Relaxed structures: P21/m MoTe2(001) on Fm-3m CaSe(100)

5 cells of MoTe2(001) on 6 of CaSe(100), with [1-20] along [01-3]; the film is strained by −0.5% and −4.5% in the plane and +4.1% along its normal. The learned potential PET-MAD placed the film on the substrate, for up to three pairs of terminations. DFT then relaxed up to 6 Å on each side of the interface, with the rest of the substrate held and the rest of the film rigid, and the same atoms of each slab alone.

The interface (42 Ca, 20 Mo, 42 Se and 40 Te atoms), relaxed in r2SCAN+rVV10:
144
Lattice="4.1864 8.3727 0 -8.3727 8.3727 0 0 0 46.08" pbc="T T F"
Se -2.093 2.092 6.852
Se -6.279 6.279 6.852
Se -2.093 6.279 6.852
Se 2.094 6.279 6.852
Se -6.279 10.465 6.852
Se -2.093 10.465 6.852
Ca 0.001 -0.001 6.964
Ca -4.186 4.185 6.964
Ca 0.001 4.185 6.964
Ca -4.186 8.372 6.964
Ca 0.001 8.372 6.964
Ca -4.186 12.558 6.964
Ca -2.093 2.093 9.818
Ca -6.279 6.279 9.818
Ca -2.093 6.279 9.818
Ca 2.094 6.279 9.818
Ca -6.279 10.466 9.818
Ca -2.093 10.466 9.818
Se -0.002 4.186 9.859
Se -4.188 8.372 9.859
Se -0.002 8.372 9.859
Se 4.185 8.372 9.859
Se -4.188 12.559 9.859
Se -0.002 12.559 9.859
Ca 0 0 12.797
Se -2.093 2.093 12.797
Ca -4.186 4.186 12.797
Ca 0 4.186 12.797
Se -6.28 6.28 12.797
Se -2.093 6.279 12.797
Se 2.093 6.28 12.797
Ca -4.186 8.373 12.797
Ca 0 8.373 12.797
Se -6.279 10.466 12.797
Se -2.093 10.466 12.797
Ca -4.186 12.559 12.797
Se 0 0 15.757
Ca -2.093 2.093 15.757
Se -4.186 4.186 15.757
Se 0 4.186 15.757
Ca -6.279 6.279 15.757
Ca -2.093 6.279 15.757
Ca 2.093 6.28 15.757
Se -4.186 8.373 15.757
Se 0 8.373 15.757
Ca -6.279 10.466 15.757
Ca -2.093 10.466 15.757
Se -4.186 12.559 15.757
Ca 0 0 18.717
Se -2.093 2.093 18.717
Ca -4.186 4.186 18.717
Ca 0 4.186 18.717
Se -6.28 6.28 18.717
Se -2.093 6.279 18.717
Se 2.093 6.28 18.717
Ca -4.186 8.373 18.717
Ca 0 8.373 18.717
Se -6.279 10.466 18.717
Se -2.093 10.466 18.717
Ca -4.186 12.559 18.717
Se 0 4.187 21.659
Ca -6.275 6.276 21.678
Ca -2.09 6.275 21.678
Ca 2.09 6.283 21.666
Se -8.364 8.368 21.654
Se -4.185 8.373 21.657
Se -0.005 8.374 21.662
Ca -6.281 10.47 21.672
Ca -2.093 10.465 21.685
Ca 2.099 10.459 21.666
Se -4.185 12.56 21.653
Se 0.003 12.554 21.658
Ca -4.19 8.374 24.547
Ca -4.179 12.572 24.546
Ca 0.001 4.187 24.573
Se -6.271 6.27 24.639
Se -2.086 6.268 24.634
Se 2.087 6.291 24.603
Ca -8.349 8.368 24.556
Ca -0.016 8.374 24.576
Se 2.116 10.44 24.595
Se -6.283 10.482 24.621
Ca -0.003 12.542 24.555
Se -2.101 10.468 24.661
Te -3.017 3.201 27.907
Te -3.85 6.523 27.919
Te 2.023 8.2 27.871
Te -4.648 9.838 27.911
Te -5.481 13.19 27.884
Te 0.311 2.3 28.442
Te -7.218 7.342 28.446
Te -0.518 5.648 28.452
Te -1.349 9.003 28.46
Te -2.186 12.364 28.459
Mo 3.038 6.655 29.842
Mo -2.821 5.005 29.887
Mo -3.643 8.325 29.899
Mo 2.195 10.009 29.853
Mo -4.483 11.662 29.875
Mo 1.348 4.346 30.058
Mo -5.37 6.056 30.087
Mo 0.51 7.717 30.062
Mo -6.2 9.391 30.074
Mo -0.34 11.08 30.081
Te -0.137 0.34 31.456
Te -0.958 3.69 31.464
Te -1.781 7.048 31.493
Te -2.631 10.394 31.494
Te -3.489 13.74 31.47
Te 1.524 6.174 32.028
Te 0.687 9.536 32.044
Te -6.019 11.204 32.049
Te -4.347 4.519 32.063
Te -5.19 7.868 32.065
Te -0.558 2.019 35.17
Te -1.395 5.368 35.17
Te -2.233 8.717 35.17
Te -3.07 12.067 35.17
Te -3.907 15.416 35.17
Te 1.972 4.532 35.713
Te -4.726 6.207 35.713
Te 1.135 7.882 35.713
Te -5.563 9.556 35.713
Te 0.298 11.231 35.713
Mo -1.593 3.542 37.153
Mo -2.43 6.891 37.153
Mo 3.431 8.566 37.153
Mo -3.268 10.24 37.153
Mo -4.105 13.589 37.153
Mo 0.963 2.487 37.35
Mo 0.125 5.836 37.35
Mo -6.573 7.511 37.35
Mo -0.712 9.185 37.35
Mo -1.549 12.534 37.35
Te -3.444 4.846 38.802
Te 2.417 6.52 38.802
Te -4.281 8.195 38.802
Te 1.58 9.869 38.802
Te -5.119 11.544 38.802
Te -0.076 4.015 39.33
Te -0.913 7.364 39.33
Te -7.611 9.038 39.33
Te -1.751 10.713 39.33
Te -2.588 14.062 39.33

The strained slab of P21/m MoTe2(001) alone (20 Mo and 40 Te atoms), relaxed in r2SCAN+rVV10:
60
Lattice="4.1864 8.3727 0 -8.3727 8.3727 0 0 0 25.6" pbc="T T F"
Te -2.972 3.188 7.082
Te -3.81 6.537 7.082
Te 2.051 8.211 7.081
Te -4.647 9.886 7.082
Te -5.485 13.235 7.082
Te 0.348 2.331 7.643
Te -0.49 5.681 7.643
Te -7.188 7.356 7.644
Te -1.327 9.03 7.643
Te -2.164 12.379 7.643
Mo -2.791 5.006 9.054
Mo 3.069 6.681 9.053
Mo -3.628 8.354 9.053
Mo 2.232 10.028 9.053
Mo -4.466 11.704 9.053
Mo 1.367 4.39 9.262
Mo -5.331 6.066 9.263
Mo 0.529 7.741 9.262
Mo -6.169 9.416 9.263
Mo -0.308 11.09 9.263
Te -0.099 0.367 10.663
Te -0.936 3.715 10.663
Te -1.773 7.065 10.664
Te -2.611 10.414 10.663
Te -3.448 13.763 10.663
Te -4.303 4.537 11.237
Te 1.557 6.211 11.236
Te -5.141 7.886 11.236
Te 0.72 9.561 11.236
Te -5.977 11.235 11.237
Te 0.003 2.15 14.335
Te -0.835 5.5 14.335
Te -1.672 8.849 14.335
Te -2.509 12.198 14.335
Te -3.346 15.547 14.335
Te -4.165 6.338 14.878
Te 1.696 8.013 14.878
Te -5.002 9.687 14.878
Te 0.859 11.362 14.878
Te -5.839 13.036 14.878
Mo -0.195 0.324 16.318
Mo -1.032 3.673 16.318
Mo -1.869 7.022 16.318
Mo -2.707 10.371 16.318
Mo -3.544 13.72 16.318
Mo 0.686 5.967 16.515
Mo -6.012 7.642 16.515
Mo -0.151 9.316 16.515
Mo -6.849 10.991 16.515
Mo -0.988 12.665 16.515
Te -2.883 4.977 17.967
Te 2.978 6.651 17.967
Te -3.72 8.326 17.967
Te 2.14 10.001 17.967
Te -4.558 11.675 17.967
Te 0.485 4.146 18.494
Te -0.352 7.495 18.494
Te -7.051 9.169 18.494
Te -1.19 10.844 18.494
Te -2.027 14.193 18.494

The interface (42 Ca, 20 Mo, 42 Se and 40 Te atoms), relaxed in r2SCAN+rVV10:
144
Lattice="4.1864 8.3727 0 -8.3727 8.3727 0 0 0 46.08" pbc="T T F"
Se -2.093 2.092 6.856
Se -6.279 6.279 6.856
Se -2.093 6.279 6.856
Se 2.094 6.279 6.856
Se -6.279 10.465 6.856
Se -2.093 10.465 6.856
Ca 0.001 -0.001 6.968
Ca -4.186 4.185 6.968
Ca 0.001 4.185 6.968
Ca -4.186 8.372 6.968
Ca 0.001 8.372 6.968
Ca -4.186 12.558 6.968
Ca -2.093 2.093 9.821
Ca -6.279 6.279 9.821
Ca -2.093 6.279 9.821
Ca 2.094 6.279 9.821
Ca -6.279 10.466 9.821
Ca -2.093 10.466 9.821
Se -0.002 4.186 9.863
Se -4.188 8.372 9.863
Se -0.002 8.372 9.863
Se 4.185 8.372 9.863
Se -4.188 12.559 9.863
Se -0.002 12.559 9.863
Ca 0 0 12.8
Se -2.093 2.093 12.8
Ca -4.186 4.186 12.8
Ca 0 4.186 12.8
Se -6.28 6.28 12.8
Se -2.093 6.279 12.8
Se 2.093 6.28 12.8
Ca -4.186 8.373 12.8
Ca 0 8.373 12.8
Se -6.279 10.466 12.8
Se -2.093 10.466 12.8
Ca -4.186 12.559 12.8
Se 0 0 15.761
Ca -2.093 2.093 15.761
Se -4.186 4.186 15.761
Se 0 4.186 15.761
Ca -6.279 6.279 15.761
Ca -2.093 6.279 15.761
Ca 2.093 6.28 15.761
Se -4.186 8.373 15.761
Se 0 8.373 15.761
Ca -6.279 10.466 15.761
Ca -2.093 10.466 15.761
Se -4.186 12.559 15.761
Ca 0 0 18.721
Se -2.093 2.093 18.721
Ca -4.186 4.186 18.721
Ca 0 4.186 18.721
Se -6.28 6.28 18.721
Se -2.093 6.279 18.721
Se 2.093 6.28 18.721
Ca -4.186 8.373 18.721
Ca 0 8.373 18.721
Se -6.279 10.466 18.721
Se -2.093 10.466 18.721
Ca -4.186 12.559 18.721
Se 0 -0.001 21.663
Se -4.187 4.187 21.662
Se -0.004 4.189 21.66
Ca -6.282 6.284 21.681
Ca -2.094 6.281 21.685
Ca 2.099 6.272 21.672
Se -4.185 8.375 21.664
Se 0.002 8.369 21.658
Ca -6.281 10.469 21.672
Ca -2.09 10.465 21.688
Ca 2.095 10.462 21.677
Se -4.178 12.555 21.668
Ca 0.001 8.357 24.548
Ca -4.18 4.191 24.553
Ca -0.02 4.185 24.56
Se -6.287 6.295 24.638
Se 2.107 6.257 24.615
Ca -4.178 8.385 24.562
Ca 4.183 8.373 24.572
Se -6.293 10.479 24.61
Se 2.096 10.454 24.63
Ca -4.167 12.552 24.581
Se -2.094 6.285 24.655
Se -2.079 10.461 24.669
Te 2.049 4.116 27.896
Te -4.638 5.763 27.943
Te 1.169 7.486 27.931
Te -5.477 9.105 27.927
Te 0.349 10.825 27.945
Te -0.433 1.62 28.474
Te -1.274 4.954 28.477
Te -2.118 8.314 28.494
Te -2.956 11.67 28.5
Te -3.788 15.024 28.481
Mo 1.028 5.638 29.882
Mo -5.666 7.291 29.904
Mo 0.175 9.018 29.919
Mo -6.501 10.676 29.871
Mo -0.658 12.339 29.929
Mo -2.291 2.901 30.11
Mo -3.123 6.242 30.114
Mo 2.719 7.944 30.1
Mo -3.971 9.586 30.111
Mo -4.819 12.969 30.097
Te 0.018 3.581 31.493
Te -0.824 6.931 31.505
Te -7.527 8.61 31.485
Te -1.683 10.275 31.532
Te -2.523 13.627 31.521
Te -3.303 4.431 32.096
Te 2.537 6.123 32.073
Te -4.154 7.776 32.092
Te 1.717 9.464 32.092
Te -4.996 11.137 32.069
Te 0.512 1.937 35.205
Te -0.326 5.286 35.205
Te -1.163 8.635 35.205
Te -2 11.984 35.205
Te -2.838 15.333 35.205
Te -3.691 6.121 35.746
Te 2.17 7.795 35.746
Te -4.529 9.47 35.746
Te 1.332 11.145 35.746
Te -5.366 12.819 35.746
Mo 0.714 3.759 37.189
Mo -0.123 7.108 37.189
Mo -6.821 8.783 37.189
Mo -0.96 10.457 37.189
Mo -1.798 13.807 37.189
Mo -1.002 1.459 37.382
Mo -1.839 4.808 37.382
Mo -2.676 8.157 37.382
Mo -3.514 11.506 37.382
Mo -4.351 14.855 37.382
Te 1.726 5.795 38.839
Te -4.972 7.47 38.839
Te 0.889 9.144 38.839
Te -5.81 10.819 38.839
Te 0.051 12.493 38.839
Te -0.806 3.281 39.362
Te -1.643 6.63 39.362
Te -2.48 9.979 39.362
Te -3.317 13.329 39.362
Te -4.155 16.678 39.362

The strained slab of P21/m MoTe2(001) alone (20 Mo and 40 Te atoms), relaxed in r2SCAN+rVV10:
60
Lattice="4.1864 8.3727 0 -8.3727 8.3727 0 0 0 25.6" pbc="T T F"
Te -4.613 5.797 7.081
Te 1.248 7.472 7.081
Te -5.45 9.146 7.081
Te 0.411 10.821 7.081
Te -6.287 12.495 7.081
Te -0.391 1.631 7.642
Te -1.229 4.98 7.642
Te -2.066 8.33 7.642
Te -2.903 11.679 7.642
Te -3.74 15.028 7.642
Mo 1.072 5.656 9.055
Mo -5.626 7.331 9.055
Mo 0.234 9.005 9.055
Mo -6.464 10.68 9.055
Mo -0.603 12.354 9.055
Mo -2.25 2.92 9.256
Mo -3.087 6.269 9.256
Mo 2.774 7.943 9.256
Mo -3.924 9.618 9.256
Mo -4.762 12.967 9.256
Te 0.051 3.595 10.663
Te -0.787 6.944 10.663
Te -7.485 8.619 10.663
Te -1.624 10.293 10.663
Te -2.461 13.642 10.663
Te -3.259 4.455 11.233
Te 2.602 6.13 11.233
Te -4.096 7.804 11.233
Te 1.765 9.479 11.233
Te -4.933 11.153 11.233
Te 1.034 2.071 14.336
Te 0.196 5.42 14.336
Te -6.502 7.094 14.336
Te -0.641 8.769 14.336
Te -1.478 12.118 14.336
Te -2.332 2.906 14.877
Te -3.169 6.255 14.877
Te 2.692 7.929 14.877
Te -4.006 9.604 14.877
Te -4.844 12.953 14.877
Mo 1.236 3.893 16.32
Mo -5.462 5.568 16.32
Mo 0.399 7.242 16.32
Mo -6.299 8.917 16.32
Mo -0.438 10.591 16.32
Mo -0.48 1.593 16.513
Mo -1.317 4.942 16.513
Mo -2.155 8.291 16.513
Mo -2.992 11.64 16.513
Mo -3.829 14.989 16.513
Te -3.613 4.255 17.969
Te 2.248 5.929 17.969
Te -4.45 7.604 17.969
Te 1.41 9.278 17.969
Te -5.288 10.953 17.969
Te -0.284 3.415 18.493
Te -1.121 6.764 18.493
Te -7.819 8.439 18.493
Te -1.958 10.114 18.493
Te -2.796 13.463 18.493
